Relaxed point defects in InSe (P-3m1)

Each is one defect in a periodic cell, named by the atoms that it adds and removes. Nearby atoms may have rearranged, and its site needn't be the most stable one. Unless it was free, the lattice is the bulk crystal's, which may come from another functional.

One interstitial H atom (HIn24Se24, charge +1), loosely relaxed in r2SCAN+rVV10:
49
Lattice="8.0602 0 -8.3632 -4.0301 6.9804 -8.3632 4.0301 6.9804 8.3632" pbc="T T T"
In 4.031 6.707 -15.391
Se 4.007 4.678 -11.02
Se 6.026 8.15 -10.985
Se 2.03 8.156 -10.99
In 6.022 3.502 -9.799
In 0.009 6.976 -9.739
In 4.026 6.978 -9.703
In 6.055 10.471 -9.706
In 1.982 3.498 -6.952
In 5.81 3.624 -7.025
In 0.004 6.983 -6.953
In 8.054 6.983 -6.953
In 4.007 7.002 -6.918
In 6.038 10.443 -6.92
In 2.043 10.479 -6.928
Se 8.068 2.324 -6.111
Se 4.001 2.322 -5.665
Se -1.996 5.793 -5.668
Se 2.001 5.815 -5.669
Se 6.04 5.836 -5.653
Se 0.018 9.304 -5.658
Se 8.068 9.297 -5.669
Se 6.03 12.785 -5.653
Se 4.029 9.31 -5.642
H 8.089 2.327 -4.621
Se 4.067 4.667 -2.666
Se -0.006 11.599 -2.661
Se 2.023 1.162 -2.64
Se 8.07 4.638 -2.624
Se -0.002 4.66 -2.639
Se 2.017 8.138 -2.642
Se 6.051 8.148 -2.641
Se 10.074 8.137 -2.638
Se 4.027 11.636 -2.639
In 2.045 3.509 -1.443
In 6.048 3.497 -1.351
In 0.004 6.991 -1.376
In 4.037 6.984 -1.38
In 8.053 6.981 -1.374
In 2.017 10.465 -1.38
In 6.043 10.474 -1.378
In 2.249 3.625 1.327
In 4.052 7.002 1.408
In 8.059 6.976 1.411
In 2.022 10.437 1.409
Se 2.025 5.843 2.693
Se 6.049 5.828 2.691
Se 4.029 9.306 2.696
In 4.035 6.949 6.927

One interstitial H atom (HIn24Se24, atomic moments summing to 0.5 μB), loosely relaxed in r2SCAN+rVV10:
49
Lattice="8.0602 0 -8.3632 -4.0301 6.9804 -8.3632 4.0301 6.9804 8.3632" pbc="T T T"
In 4.018 6.952 -15.285
Se 4.083 4.669 -11.002
Se 2.094 8.172 -11.038
Se 6.093 8.172 -11.013
In 6.111 3.509 -9.729
In 0.023 6.981 -9.717
In 4.104 6.987 -9.737
In 6.098 10.499 -9.747
In 2 3.492 -6.972
In 4.027 6.986 -6.954
In 8.086 6.977 -6.969
In 1.995 10.465 -7.013
In 6.05 10.46 -6.965
In 6.02 3.503 -6.941
In -0.021 6.964 -6.928
Se 4.01 2.314 -5.706
Se 2.025 5.811 -5.693
Se 6.062 5.833 -5.698
Se -0.007 9.327 -5.734
Se 4.016 9.322 -5.723
Se 8.065 9.303 -5.701
Se 6.016 12.78 -5.689
Se 7.964 2.279 -5.553
Se -2.036 5.805 -5.642
H 7.082 1.753 -4.256
Se 4.139 4.71 -2.796
Se 0.03 4.675 -2.665
Se 8.13 4.684 -2.673
Se 2.042 8.182 -2.663
Se 6.094 8.184 -2.67
Se 4.063 11.655 -2.659
Se 2.059 1.181 -2.632
Se 10.133 8.17 -2.628
Se 0.047 11.682 -2.626
In 2.13 3.573 -1.457
In 6.085 3.557 -1.433
In 0.052 6.995 -1.389
In 4.07 6.992 -1.446
In 8.098 7.01 -1.403
In 2.058 10.503 -1.373
In 6.08 10.501 -1.392
In 1.994 3.495 1.336
In 4.028 6.958 1.342
In 8.052 6.971 1.38
In 2.023 10.474 1.414
Se 2.038 5.815 2.65
Se 6.037 5.806 2.626
Se 4.036 9.279 2.644
In 4.087 7.028 7.018

One interstitial H atom (HIn48Se48, charge -1), relaxed in r2SCAN+rVV10:
97
Lattice="6.0452 -10.4705 8.3632 -12.0903 0 8.3632 -8.0602 -13.9607 0" pbc="T T T"
In -7.851 -13.836 1.372
In -6.047 -10.723 1.369
In -4.06 -7.015 1.399
In -2.004 -3.451 1.399
Se -6.043 -8.226 2.62
Se -2.009 -8.141 2.646
Se -4.02 -4.662 2.636
Se -0.004 -4.664 2.646
Se -1.951 -1.128 2.621
Se -6.053 -15.211 2.768
Se -8.143 -11.587 2.763
Se -3.956 -11.594 2.765
Se -6.049 -19.783 5.706
Se -12.102 -16.289 5.696
Se -8.076 -16.293 5.705
Se -4.027 -16.298 5.704
Se -14.101 -12.799 5.682
Se -10.088 -12.805 5.706
Se -6.047 -12.804 5.7
Se -2.006 -12.807 5.71
Se -12.095 -9.318 5.709
Se -8.059 -9.307 5.705
Se -4.029 -9.305 5.712
Se -0.003 -9.311 5.701
Se -10.075 -5.816 5.71
Se -6.047 -5.821 5.698
Se -2.024 -5.816 5.703
Se -8.062 -2.345 5.682
In -4.019 -20.949 6.963
In -6.051 -17.452 6.958
In -2.012 -17.467 6.973
In -10.096 -17.448 6.968
In -16.12 -13.97 6.962
In -12.109 -13.963 6.974
In -8.071 -13.963 6.963
In -4.028 -13.97 6.963
In 0.01 -13.974 6.97
In -14.123 -10.485 6.967
In -10.076 -10.475 6.964
In -6.046 -10.474 6.964
In -2.012 -10.476 6.968
In 2.021 -10.468 6.972
In -12.094 -6.984 6.96
In -8.06 -6.979 6.967
In -4.038 -6.975 6.972
In -0.007 -6.982 6.962
In -10.079 -3.475 6.968
In -6.057 -3.491 6.969
H -18.138 -12.8 9.177
In -8.07 -20.941 9.745
In -6.05 -17.446 9.741
In -8.073 -13.962 9.75
In -4.021 -13.974 9.748
In -16.343 -13.841 9.733
In -10.07 -10.474 9.748
In -12.098 -6.979 9.741
In -8.058 -6.984 9.749
In -4.029 -20.941 9.754
In -1.979 -17.498 9.759
In -14.133 -17.401 9.756
In -10.092 -17.447 9.753
In -12.153 -13.971 9.76
In 0.01 -13.969 9.754
In -14.112 -10.476 9.759
In -6.036 -10.48 9.751
In -2.001 -10.474 9.754
In 2.069 -10.48 9.758
In -4.039 -6.969 9.757
In -10.08 -3.484 9.759
Se -6.061 -22.097 11.001
Se -12.114 -18.599 11.008
Se -8.067 -18.609 11.005
Se -4.045 -18.602 11.004
Se -14.182 -15.086 10.987
Se -10.096 -15.115 11.004
Se -6.05 -15.12 11.007
Se -2.01 -15.146 11
Se -12.078 -11.631 11.008
Se -8.054 -11.636 11.015
Se -4.02 -11.642 11.01
Se 0.019 -11.631 11.002
Se -6.046 -8.151 11.014
Se -10.08 -8.143 11.006
Se -2.023 -8.141 11.012
Se -8.064 -4.665 11.008
Se -12.093 -23.274 14.047
Se -14.114 -19.777 14.045
Se -10.067 -19.774 14.05
Se -6.05 -12.811 14.049
Se -8.073 -9.306 14.046
Se -12.09 -16.296 14.064
Se -8.063 -16.29 14.067
Se -10.072 -12.801 14.068
In -12.091 -20.941 15.324
In -10.075 -17.46 15.339
In -8.053 -13.962 15.339
In -6.053 -10.474 15.326
